Relaxed crystal structures

Ti8CN7 (Fm-3m), no spin, relaxed in r2SCAN:
{"group": "Fm-3m", "cell": {"a": 8.488}, "sites": [["C", "4a", 0, 0, 0], ["N", "4b", 0.5, 0.5, 0.5], ["N", "24d", 0, 0.25, 0.25], ["Ti", "24e", 0.2475, 0, 0], ["Ti", "8c", 0.25, 0.25, 0.25]]}

HfTi4N6 (Cmcm), relaxed in LDA:
{"group": "Cmcm", "cell": {"a": 2.929, "b": 9.684, "c": 14.907}, "sites": [["Hf", "4c", 0, 0.152, 0.25], ["Ti", "8f", 0, 0.1002, 0.6326], ["Ti", "8f", 0, 0.3646, 0.545], ["N", "4a", 0, 0, 0], ["N", "4c", 0, 0.8128, 0.25], ["N", "8f", 0, 0.2693, 0.086], ["N", "8f", 0, 0.4583, 0.664]]}
